Relaxed structures: C2/m Ni3Sn4(100) on Fm-3m CaS(100)

3 cells of Ni3Sn4(100) on 4 of CaS(100), with [010] along [011]; the film is strained by +3.0% and −0.5% in the plane and −1.0% along its normal. The learned potential PET-MAD placed the film on the substrate, for up to three pairs of terminations. DFT then relaxed up to 6 Å on each side of the interface, with the rest of the substrate held and the rest of the film rigid, and the same atoms of each slab alone.

The interface (28 Ca, 18 Ni, 28 S and 24 Sn atoms), relaxed in r2SCAN+rVV10:
98
Lattice="4.0193 0 0 0 16.0772 0 0 0 43.2" pbc="T T F"
S 2.013 2.008 6.713
S 2.013 6.027 6.713
S 2.013 10.046 6.713
S 2.013 14.066 6.713
Ca 0.003 4.017 6.794
Ca 0.003 8.036 6.794
Ca 0.003 12.055 6.794
Ca 0.003 16.074 6.794
S 0.001 -0.001 9.588
Ca 2.012 2.009 9.553
S 0.001 4.019 9.588
Ca 2.012 6.028 9.553
S 0.001 8.038 9.588
Ca 2.012 10.047 9.553
S 0.001 12.057 9.588
Ca 2.012 14.067 9.553
Ca 0 0 12.41
S 2.01 2.01 12.41
Ca 0 4.019 12.41
S 2.01 6.029 12.41
Ca 0 8.039 12.41
S 2.01 10.048 12.41
Ca 0 12.058 12.41
S 2.01 14.067 12.41
S 0 0 15.252
Ca 2.01 2.01 15.252
S 0 4.019 15.252
Ca 2.01 6.029 15.252
S 0 8.039 15.252
Ca 2.01 10.048 15.252
S 0 12.058 15.252
Ca 2.01 14.067 15.252
Ca 0 0 18.094
S 2.01 2.01 18.094
Ca 0 4.019 18.094
S 2.01 6.029 18.094
Ca 0 8.039 18.094
S 2.01 10.048 18.094
Ca 0 12.058 18.094
S 2.01 14.067 18.094
Ca 2.007 1.982 20.887
S 4.016 4.045 20.853
Ca 2.007 6.023 20.924
Ca 2.007 14.082 20.946
S 4.016 16.072 20.919
S 4.016 8.029 20.97
Ca 2.007 10.078 20.95
S 4.016 12.065 20.997
S 2.004 2.047 23.639
Ca 4.014 3.948 23.573
S 2.004 10.057 23.747
Ca 4.014 0.105 23.802
Ca 4.014 7.995 23.774
S 2.004 14.145 23.75
S 2.004 5.94 23.893
Ca 4.014 12.096 23.934
Ni 2.001 14.835 25.846
Ni 2.001 4.92 25.9
Ni 2.001 9.92 25.925
Sn 4.01 3.548 26.741
Sn 4.01 8.731 26.859
Sn 4.01 13.976 26.921
Sn 2 0.859 27.417
Sn 2 11.709 27.682
Sn 2 6.448 27.841
Ni 2 3.804 28.364
Ni 2 9.078 28.476
Ni 2 14.389 28.515
Ni 4.01 2.119 28.899
Ni 4.01 7.518 29.203
Ni 4.01 12.786 29.181
Sn 4.01 15.661 29.594
Sn 4.01 4.858 29.676
Sn 4.01 10.241 29.676
Sn 2 2.437 30.655
Sn 2 13.193 30.814
Sn 2 7.871 30.854
Ni 4.009 1.057 31.651
Ni 4.009 6.416 31.651
Ni 4.009 11.775 31.651
Sn 2.001 5.002 32.503
Sn 2.001 10.361 32.503
Sn 2.001 15.72 32.503
Sn 4.011 2.556 33.686
Sn 4.011 7.915 33.686
Sn 4.011 13.274 33.686
Ni 4.01 5.3 34.124
Ni 4.01 10.659 34.124
Ni 4.01 16.018 34.124
Ni 2 3.712 34.819
Ni 2 9.071 34.819
Ni 2 14.43 34.819
Sn 2.001 1.073 35.621
Sn 2.001 6.432 35.621
Sn 2.001 11.791 35.621
Sn 4.009 4.177 36.529
Sn 4.009 9.536 36.529
Sn 4.009 14.895 36.529

The strained slab of C2/m Ni3Sn4(100) alone (18 Ni and 24 Sn atoms), relaxed in r2SCAN+rVV10:
42
Lattice="4.0193 0 0 0 16.0772 0 0 0 24" pbc="T T F"
Ni 2.004 4.564 6.805
Ni 2.004 9.922 6.806
Ni 2.004 15.283 6.805
Sn 4.014 3.255 7.383
Sn 4.014 8.613 7.384
Sn 4.013 13.974 7.383
Sn 2.005 1.057 8.393
Sn 2.005 6.414 8.393
Sn 2.005 11.775 8.391
Ni 2.005 3.701 9.181
Ni 2.005 9.059 9.182
Ni 2.005 14.419 9.181
Ni 4.014 2.135 9.768
Ni 4.014 7.492 9.769
Ni 4.014 12.852 9.768
Sn 4.014 4.89 10.3
Sn 4.014 10.25 10.299
Sn 4.014 15.609 10.3
Sn 2.005 2.484 11.479
Sn 2.005 7.843 11.479
Sn 2.005 13.202 11.478
Ni 4.015 1.06 12.304
Ni 4.015 6.419 12.304
Ni 4.015 11.778 12.304
Sn 2.007 5.005 13.156
Sn 2.007 10.364 13.156
Sn 2.007 15.723 13.156
Sn 4.017 2.559 14.339
Sn 4.017 7.918 14.339
Sn 4.017 13.277 14.339
Ni 4.016 5.303 14.777
Ni 4.016 10.662 14.777
Ni 4.016 16.021 14.777
Ni 2.006 3.715 15.472
Ni 2.006 9.074 15.472
Ni 2.006 14.433 15.472
Sn 2.006 1.076 16.274
Sn 2.006 6.435 16.274
Sn 2.006 11.794 16.274
Sn 4.015 4.18 17.182
Sn 4.015 9.539 17.182
Sn 4.015 14.898 17.182

The interface (28 Ca, 18 Ni, 28 S and 24 Sn atoms), relaxed in r2SCAN+rVV10:
98
Lattice="4.0193 0 0 0 16.0772 0 0 0 43.2" pbc="T T F"
S 2.013 2.008 6.786
S 2.013 6.027 6.786
S 2.013 10.046 6.786
S 2.013 14.066 6.786
Ca 0.003 4.017 6.867
Ca 0.003 8.036 6.867
Ca 0.003 12.055 6.867
Ca 0.003 16.074 6.867
Ca 2.012 2.009 9.626
Ca 2.012 6.028 9.626
Ca 2.012 10.047 9.626
Ca 2.012 14.067 9.626
S 0.001 -0.001 9.66
S 0.001 4.019 9.66
S 0.001 8.038 9.66
S 0.001 12.057 9.66
Ca 0 0 12.483
S 2.01 2.01 12.483
Ca 0 4.019 12.483
S 2.01 6.029 12.483
Ca 0 8.039 12.483
S 2.01 10.048 12.483
Ca 0 12.058 12.483
S 2.01 14.067 12.483
S 0 0 15.325
Ca 2.01 2.01 15.325
S 0 4.019 15.325
Ca 2.01 6.029 15.325
S 0 8.039 15.325
Ca 2.01 10.048 15.325
S 0 12.058 15.325
Ca 2.01 14.067 15.325
Ca 0 0 18.167
S 2.01 2.01 18.167
Ca 0 4.019 18.167
S 2.01 6.029 18.167
Ca 0 8.039 18.167
S 2.01 10.048 18.167
Ca 0 12.058 18.167
S 2.01 14.067 18.167
Ca 2.009 10.069 20.949
Ca 2.009 2.013 21.018
S 0 4.037 21.008
Ca 2.009 6.05 20.988
S 0 8.037 20.984
Ca 2.009 14.07 20.977
S 0 0.024 21.067
S 0 12.063 21.051
S 2.009 10.005 23.696
S 2.009 14.071 23.729
Ca 4.019 4.142 23.815
S 2.009 6.079 23.837
Ca 4.019 7.98 23.812
S 2.009 2.1 23.885
Ca 4.019 0.088 24.049
Ca 4.019 11.988 24.118
Ni 2.009 6.472 26.157
Sn 2.009 9.181 26.233
Sn 2.009 14.297 26.294
Sn 2.009 3.543 26.412
Ni 2.009 0.818 26.829
Ni 2.009 11.687 26.883
Ni 4.019 4.732 27.376
Ni 4.019 15.389 27.406
Ni 4.019 10.098 27.456
Sn 4.019 7.329 27.637
Sn 4.018 1.924 27.877
Sn 4.019 12.719 27.9
Sn 2.009 5.067 29.084
Sn 2.009 10.34 29.175
Sn 2.009 15.713 29.182
Ni 4.019 3.568 29.817
Ni 4.019 8.854 29.813
Ni 4.019 14.261 29.893
Sn 2.009 2.137 30.696
Sn 2.009 7.455 30.684
Sn 2.009 12.821 30.714
Sn 0 5.087 31.865
Sn 0 10.446 31.865
Sn 0 15.805 31.865
Ni 4.018 2.404 32.397
Ni 4.018 7.763 32.397
Ni 4.018 13.122 32.397
Ni 2.01 0.876 33.116
Ni 2.01 6.235 33.116
Ni 2.01 11.594 33.116
Sn 2.009 3.534 33.663
Sn 2.009 8.893 33.663
Sn 2.009 14.252 33.663
Sn 0.002 1.278 34.893
Sn 0.002 6.636 34.893
Sn 0.002 11.996 34.893
Ni 2.01 5.134 35.501
Ni 2.01 10.493 35.501
Ni 2.01 15.852 35.501
Sn 0 3.882 36.389
Sn 0 9.241 36.389
Sn 0 14.6 36.389

The strained slab of C2/m Ni3Sn4(100) alone (18 Ni and 24 Sn atoms), relaxed in r2SCAN+rVV10:
42
Lattice="4.0193 0 0 0 16.0772 0 0 0 24" pbc="T T F"
Sn 2.011 3.706 6.947
Sn 2.011 9.065 6.947
Sn 2.011 14.424 6.947
Ni 2.011 0.887 7.625
Ni 2.011 6.246 7.625
Ni 2.011 11.605 7.625
Ni 0.002 4.723 8.253
Ni 0.002 10.082 8.253
Ni 0.002 15.441 8.253
Sn 0.001 2.062 8.553
Sn 0.001 7.421 8.553
Sn 0.001 12.781 8.553
Sn 2.011 4.997 9.913
Sn 2.011 10.357 9.913
Sn 2.011 15.716 9.913
Ni 0.002 3.543 10.665
Ni 0.002 8.902 10.665
Ni 0.002 14.261 10.665
Sn 2.011 2.108 11.472
Sn 2.011 7.467 11.472
Sn 2.011 12.826 11.472
Sn 0.003 5.104 12.652
Sn 0.003 10.463 12.652
Sn 0.003 15.822 12.652
Ni 0.001 2.42 13.184
Ni 0.001 7.779 13.184
Ni 0.001 13.138 13.184
Ni 2.013 0.892 13.903
Ni 2.013 6.251 13.903
Ni 2.013 11.61 13.903
Sn 2.012 3.55 14.45
Sn 2.012 8.909 14.45
Sn 2.012 14.268 14.45
Sn 0.005 1.294 15.68
Sn 0.005 6.653 15.68
Sn 0.005 12.012 15.68
Ni 2.013 5.15 16.288
Ni 2.013 10.509 16.288
Ni 2.013 15.868 16.288
Sn 0.003 3.898 17.176
Sn 0.003 9.258 17.176
Sn 0.003 14.617 17.176

The interface (28 Ca, 18 Ni, 28 S and 24 Sn atoms), relaxed in r2SCAN+rVV10:
98
Lattice="4.0193 0 0 0 16.0772 0 0 0 43.2" pbc="T T F"
S 2.013 2.008 6.614
S 2.013 6.027 6.614
S 2.013 10.046 6.614
S 2.013 14.066 6.614
Ca 0.003 4.017 6.696
Ca 0.003 8.036 6.696
Ca 0.003 12.055 6.696
Ca 0.003 16.074 6.696
S 0.001 -0.001 9.489
Ca 2.012 2.009 9.454
S 0.001 4.019 9.489
Ca 2.012 6.028 9.454
S 0.001 8.038 9.489
Ca 2.012 10.047 9.454
S 0.001 12.057 9.489
Ca 2.012 14.067 9.454
Ca 0 0 12.312
S 2.01 2.01 12.312
Ca 0 4.019 12.312
S 2.01 6.029 12.312
Ca 0 8.039 12.312
S 2.01 10.048 12.312
Ca 0 12.058 12.312
S 2.01 14.067 12.312
S 0 0 15.154
Ca 2.01 2.01 15.154
S 0 4.019 15.154
Ca 2.01 6.029 15.154
S 0 8.039 15.154
Ca 2.01 10.048 15.154
S 0 12.058 15.154
Ca 2.01 14.067 15.154
Ca 0 0 17.996
S 2.01 2.01 17.996
Ca 0 4.019 17.996
S 2.01 6.029 17.996
Ca 0 8.039 17.996
S 2.01 10.048 17.996
Ca 0 12.058 17.996
S 2.01 14.067 17.996
Ca 2.008 2.006 20.828
Ca 2.008 6.033 20.798
S 4.018 8.029 20.791
Ca 2.008 10.043 20.799
S 4.018 12.073 20.817
S 4.018 4.012 20.87
Ca 2.008 14.063 20.862
S 4.018 16.075 20.925
S 2.007 2.083 23.642
S 2.007 6.07 23.584
Ca 4.017 8.086 23.603
S 2.007 10.009 23.556
Ca 4.016 11.927 23.633
Ca 4.017 4.14 23.753
S 2.007 14.01 23.758
Ca 4.016 16.053 23.881
Sn 2.003 1.851 26.268
Sn 2.002 7.199 26.308
Sn 2.004 12.756 26.288
Ni 4.013 11.42 27.013
Ni 4.012 0.612 27.087
Ni 4.012 5.958 27.157
Sn 2.002 4.434 27.686
Sn 2.002 9.882 27.68
Sn 2.002 15.198 27.737
Sn 4.011 2.167 29.032
Sn 4.011 7.57 29.014
Sn 4.011 12.902 29.024
Ni 4.011 4.809 29.422
Ni 4.012 10.239 29.361
Ni 4.011 15.56 29.41
Ni 2.002 3.329 30.243
Ni 2.002 8.715 30.225
Ni 2.002 14.054 30.275
Sn 2.002 5.956 30.74
Sn 2.002 11.319 30.748
Sn 2.002 0.59 30.764
Sn 4.011 3.625 31.928
Sn 4.011 8.984 31.928
Sn 4.011 14.343 31.928
Ni 2.003 2.192 32.716
Ni 2.003 7.551 32.716
Ni 2.003 12.91 32.716
Sn 4.013 0.765 33.515
Sn 4.013 6.124 33.515
Sn 4.013 11.483 33.515
Sn 2.005 3.619 34.861
Sn 2.005 8.978 34.861
Sn 2.005 14.338 34.861
Ni 2.003 0.988 35.145
Ni 2.003 6.347 35.145
Ni 2.003 11.706 35.145
Ni 4.014 4.82 35.767
Ni 4.014 10.179 35.767
Ni 4.014 15.538 35.767
Sn 4.014 2.007 36.569
Sn 4.014 7.366 36.569
Sn 4.014 12.725 36.569

The strained slab of C2/m Ni3Sn4(100) alone (18 Ni and 24 Sn atoms), relaxed in r2SCAN+rVV10:
42
Lattice="4.0193 0 0 0 16.0772 0 0 0 24" pbc="T T F"
Sn 1.995 1.918 6.881
Sn 1.995 7.277 6.881
Sn 1.995 12.636 6.881
Ni 4.005 0.622 7.709
Ni 4.005 5.981 7.709
Ni 4.005 11.34 7.709
Sn 1.995 4.451 8.344
Sn 1.995 9.81 8.344
Sn 1.996 15.17 8.344
Sn 4.005 2.183 9.593
Sn 4.005 7.542 9.593
Sn 4.005 12.901 9.593
Ni 4.005 4.831 10.04
Ni 4.005 10.19 10.04
Ni 4.005 15.549 10.04
Ni 1.996 3.329 10.848
Ni 1.996 8.689 10.848
Ni 1.996 14.048 10.848
Sn 1.996 0.606 11.344
Sn 1.996 5.965 11.344
Sn 1.996 11.324 11.344
Sn 4.006 3.628 12.532
Sn 4.006 8.987 12.532
Sn 4.006 14.346 12.532
Ni 1.997 2.195 13.32
Ni 1.997 7.554 13.32
Ni 1.997 12.913 13.32
Sn 4.008 0.768 14.119
Sn 4.008 6.127 14.119
Sn 4.008 11.486 14.119
Sn 2 3.623 15.465
Sn 2 8.982 15.465
Sn 2 14.341 15.465
Ni 1.997 0.991 15.749
Ni 1.997 6.35 15.749
Ni 1.997 11.709 15.749
Ni 4.009 4.823 16.371
Ni 4.009 10.182 16.371
Ni 4.009 15.541 16.371
Sn 4.009 2.01 17.174
Sn 4.009 7.369 17.174
Sn 4.009 12.728 17.174
